Relaxed structures: P63mc BeO(10-10) on R-3m RbDyO2(10-11)

4 cells of BeO(10-10) on 2 of RbDyO2(10-11), with [2-423] along [01-1-1]; the film is strained by +1.3% and −4.5% in the plane and +0.7% along its normal. The learned potential PET-MAD placed the film on the substrate, for up to three pairs of terminations. DFT then relaxed up to 6 Å on each side of the interface, with the rest of the substrate held and the rest of the film rigid, and the same atoms of each slab alone.

The interface (56 Be, 14 Dy, 84 O and 14 Rb atoms), relaxed in r2SCAN+rVV10:
168
Lattice="-1.7332 6.5528 0 -6.9329 0 0 0 0 53.76" pbc="T T F"
Rb -6.929 4.528 7.352
O -5.256 5.753 9.044
O -1.672 5.785 9.015
Dy -1.736 0.196 9.906
Dy -5.196 0.299 9.986
O -6.958 1.605 10.69
O -3.441 1.587 10.704
Rb -1.742 3.765 11.021
Rb -5.193 3.78 11.073
O -6.935 6.045 12.008
O -3.462 6.019 11.974
Dy -6.942 0.795 12.82
Dy -3.458 0.793 12.825
O -5.2 2.04 13.638
O -1.733 2.041 13.647
Rb -6.933 4.261 14.291
Rb -3.466 4.261 14.291
O -5.2 6.483 14.961
O -1.733 6.483 14.961
Dy -5.2 1.213 15.775
Dy -1.733 1.213 15.775
O -6.933 2.497 16.589
O -3.466 2.497 16.589
Rb -5.2 4.719 17.258
Rb -1.733 4.719 17.258
O -5.2 0.388 17.927
O -1.733 0.388 17.927
Dy -6.933 1.672 18.742
Dy -3.466 1.672 18.742
O -5.2 2.955 19.556
O -1.733 2.955 19.556
Rb -6.933 5.178 20.225
Rb -3.466 5.178 20.225
O -6.933 0.847 20.894
O -3.466 0.847 20.894
Dy -5.2 2.13 21.708
Dy -1.733 2.13 21.708
O -6.933 3.414 22.523
O -3.466 3.414 22.523
Rb -5.2 5.636 23.192
Rb -1.733 5.636 23.192
O -5.198 1.311 23.858
O -1.727 1.307 23.853
Dy -6.934 2.576 24.656
Dy -3.454 2.558 24.666
O -5.185 3.864 25.474
O -1.734 3.897 25.483
Rb -6.965 6.164 26.252
Rb -3.404 6.167 26.26
O -3.426 1.742 26.822
O -6.963 1.799 26.793
Dy -5.202 3.096 27.511
Dy -1.707 3.238 27.561
O -6.852 4.306 28.317
O -3.514 4.196 28.368
Rb -5.096 6.264 29.108
O -4.112 0.844 31.605
O -6.294 2.457 31.599
O -1.541 4.091 31.617
O -3.699 5.766 31.614
Be -1.029 0.348 31.847
Be -3.202 2.01 31.837
Be -5.38 3.621 31.78
Be -7.55 5.241 31.782
Be -2.915 4.54 32.241
Be -5.508 1.265 32.262
Be -7.672 2.902 32.254
O -3.934 3.293 32.345
O -6.088 4.924 32.321
Be -5.073 6.186 32.303
O -8.242 6.55 32.334
O -1.752 1.646 32.35
O -3.052 0.006 33.935
O -5.216 1.642 33.928
O -7.38 3.28 33.93
O -2.619 4.922 33.93
Be -2.054 1.257 33.967
Be -4.228 2.897 33.958
Be -6.391 4.527 33.951
Be -8.551 6.16 33.957
Be -4.43 0.45 34.696
O -0.666 0.823 34.701
Be -6.592 2.087 34.69
O -2.836 2.465 34.702
Be -1.826 3.727 34.687
O -5.004 4.104 34.702
Be -3.99 5.36 34.694
O -7.165 5.738 34.701
Be -0.967 0.442 36.269
O -4.134 0.824 36.27
Be -3.134 2.08 36.269
O -6.301 2.462 36.27
Be -5.3 3.718 36.269
O -1.534 4.1 36.27
Be -7.467 5.356 36.269
O -3.701 5.738 36.27
O -6.517 0.004 37.05
O -1.75 1.642 37.05
O -3.917 3.28 37.05
O -6.083 4.919 37.05
Be -5.517 1.261 37.05
Be -7.684 2.9 37.05
Be -2.917 4.538 37.05
Be -5.084 6.176 37.05
O -3.051 0.004 38.615
Be -2.05 1.261 38.614
O -5.218 1.643 38.615
Be -4.217 2.899 38.614
O -7.384 3.281 38.615
Be -6.383 4.537 38.614
O -2.618 4.919 38.615
Be -8.55 6.176 38.614
Be -4.434 0.442 39.395
O -0.667 0.823 39.395
Be -6.601 2.08 39.395
O -2.834 2.461 39.395
Be -1.834 3.719 39.395
O -5 4.1 39.395
Be -4.001 5.357 39.395
O -7.167 5.738 39.395
Be -0.967 0.442 40.958
O -4.134 0.824 40.959
Be -3.134 2.08 40.958
O -6.301 2.462 40.959
Be -5.3 3.718 40.958
O -1.534 4.1 40.959
Be -7.467 5.356 40.958
O -3.701 5.738 40.959
O -6.517 0.004 41.739
Be -5.517 1.261 41.74
O -1.75 1.642 41.739
Be -7.684 2.9 41.74
O -3.917 3.28 41.739
Be -2.917 4.538 41.74
O -6.083 4.919 41.739
Be -5.084 6.176 41.74
O -3.049 0.009 43.3
Be -2.043 1.267 43.312
O -5.215 1.647 43.3
Be -4.209 2.906 43.312
O -7.382 3.285 43.3
Be -6.376 4.544 43.312
O -2.615 4.923 43.3
Be -8.542 6.182 43.312
Be -4.439 0.434 44.035
Be -6.605 2.073 44.035
Be -1.839 3.711 44.035
Be -4.005 5.349 44.035
O -0.664 0.826 44.075
O -2.831 2.465 44.075
O -4.998 4.103 44.075
O -7.164 5.741 44.075
Be -0.957 0.45 45.737
O -4.133 0.831 45.65
Be -3.123 2.088 45.737
O -6.299 2.469 45.65
Be -5.29 3.726 45.737
O -1.533 4.107 45.65
Be -7.456 5.365 45.737
O -3.699 5.746 45.65
Be -5.59 1.166 46.155
Be -0.823 2.804 46.155
Be -2.99 4.442 46.155
Be -5.157 6.08 46.155
O -6.508 0.016 46.398
O -1.742 1.655 46.398
O -3.908 3.293 46.398
O -6.075 4.931 46.398

The slab of R-3m RbDyO2(10-11) alone (14 Dy, 28 O and 14 Rb atoms), relaxed in r2SCAN+rVV10:
56
Lattice="-1.7332 6.5528 0 -6.9329 0 0 0 0 35.84" pbc="T T F"
Rb -6.929 4.528 6.531
O -5.256 5.753 8.223
O -1.672 5.785 8.194
Dy -1.736 0.196 9.085
Dy -5.196 0.299 9.165
O -6.958 1.605 9.87
O -3.441 1.587 9.884
Rb -1.742 3.765 10.2
Rb -5.193 3.78 10.252
O -6.935 6.045 11.187
O -3.462 6.019 11.153
Dy -6.942 0.795 12
Dy -3.458 0.793 12.005
O -5.2 2.04 12.818
O -1.733 2.041 12.826
Rb -6.933 4.261 13.47
Rb -3.466 4.261 13.47
O -5.2 6.483 14.14
O -1.733 6.483 14.14
Dy -5.2 1.213 14.954
Dy -1.733 1.213 14.954
O -6.933 2.497 15.768
O -3.466 2.497 15.768
Rb -5.2 4.719 16.437
Rb -1.733 4.719 16.437
O -5.2 0.388 17.107
O -1.733 0.388 17.107
Dy -6.933 1.672 17.921
Dy -3.466 1.672 17.921
O -5.2 2.955 18.735
O -1.733 2.955 18.735
Rb -6.933 5.178 19.404
Rb -3.466 5.178 19.404
O -6.933 0.847 20.073
O -3.466 0.847 20.073
Dy -5.2 2.13 20.887
Dy -1.733 2.13 20.887
O -6.933 3.414 21.702
O -3.466 3.414 21.702
Rb -5.2 5.636 22.371
Rb -1.733 5.636 22.371
O -5.199 1.303 23.034
O -1.734 1.301 23.025
Dy -6.942 2.555 23.83
Dy -3.457 2.551 23.833
O -5.194 3.851 24.645
O -1.739 3.88 24.675
Rb -6.947 6.135 25.511
Rb -3.45 6.153 25.549
O -3.436 1.739 25.988
O -6.965 1.771 25.96
Dy -5.203 3.056 26.659
Dy -1.729 3.183 26.736
O -6.864 4.199 27.555
O -3.535 4.164 27.589
Rb -5.202 5.729 28.94

The strained slab of P63mc BeO(10-10) alone (56 Be and 56 O atoms), relaxed in r2SCAN+rVV10:
112
Lattice="-1.7332 6.5528 0 -6.9329 0 0 0 0 28" pbc="T T F"
O -4.106 0.829 6.595
O -6.272 2.467 6.595
O -1.506 4.105 6.595
O -3.672 5.744 6.595
Be -1.024 0.34 6.83
Be -3.19 1.978 6.83
Be -5.357 3.616 6.83
Be -7.524 5.254 6.83
Be -5.488 1.262 7.249
Be -7.654 2.9 7.249
Be -2.888 4.538 7.249
Be -5.054 6.176 7.249
O -6.5 0.004 7.339
O -1.734 1.643 7.339
O -3.9 3.281 7.339
O -6.067 4.919 7.339
O -3.029 0.003 8.924
O -5.196 1.641 8.924
O -7.362 3.279 8.924
O -2.596 4.917 8.924
Be -2.036 1.251 8.959
Be -4.202 2.889 8.959
Be -6.369 4.527 8.959
Be -8.535 6.165 8.959
Be -4.405 0.446 9.687
O -0.647 0.823 9.7
Be -6.572 2.084 9.687
O -2.814 2.461 9.7
Be -1.805 3.722 9.687
O -4.98 4.099 9.7
Be -3.972 5.361 9.687
O -7.147 5.737 9.699
Be -0.947 0.439 11.264
O -4.114 0.82 11.265
Be -3.114 2.077 11.264
O -6.281 2.458 11.265
Be -5.28 3.715 11.264
O -1.514 4.096 11.265
Be -7.447 5.353 11.264
O -3.681 5.735 11.265
O -6.497 0.001 12.045
Be -5.497 1.258 12.046
O -1.73 1.639 12.045
Be -7.664 2.896 12.046
O -3.897 3.277 12.045
Be -2.897 4.534 12.046
O -6.063 4.915 12.045
Be -5.064 6.173 12.046
O -3.031 0.001 13.61
Be -2.03 1.258 13.609
O -5.198 1.639 13.61
Be -4.197 2.896 13.609
O -7.364 3.277 13.61
Be -6.363 4.534 13.609
O -2.598 4.916 13.61
Be -8.53 6.172 13.609
Be -4.414 0.439 14.391
O -0.647 0.82 14.39
Be -6.58 2.077 14.391
O -2.814 2.458 14.39
Be -1.814 3.715 14.391
O -4.98 4.096 14.39
Be -3.981 5.353 14.391
O -7.147 5.734 14.39
Be -0.947 0.439 15.954
O -4.114 0.82 15.955
Be -3.114 2.077 15.954
O -6.281 2.458 15.955
Be -5.28 3.715 15.954
O -1.514 4.096 15.955
Be -7.447 5.353 15.954
O -3.681 5.735 15.955
O -6.497 0.001 16.735
Be -5.497 1.258 16.735
O -1.73 1.639 16.735
Be -7.664 2.896 16.735
O -3.897 3.277 16.735
Be -2.897 4.534 16.735
O -6.063 4.915 16.735
Be -5.064 6.173 16.735
O -3.029 0.005 18.296
Be -2.023 1.264 18.307
O -5.195 1.644 18.296
Be -4.189 2.902 18.307
O -7.362 3.282 18.296
Be -6.356 4.54 18.307
O -2.595 4.92 18.296
Be -8.522 6.178 18.307
Be -4.419 0.431 19.031
Be -6.585 2.069 19.031
Be -1.819 3.708 19.031
Be -3.986 5.346 19.031
O -0.644 0.823 19.07
O -2.811 2.461 19.07
O -4.978 4.099 19.07
O -7.144 5.737 19.07
O -4.113 0.828 20.646
O -6.279 2.466 20.646
O -1.513 4.104 20.646
O -3.679 5.742 20.646
Be -0.937 0.447 20.733
Be -3.103 2.085 20.733
Be -5.27 3.723 20.733
Be -7.436 5.361 20.733
Be -5.57 1.162 21.151
Be -0.803 2.801 21.151
Be -2.97 4.439 21.151
Be -5.136 6.077 21.151
O -6.488 0.013 21.394
O -1.722 1.651 21.394
O -3.888 3.289 21.394
O -6.055 4.928 21.394
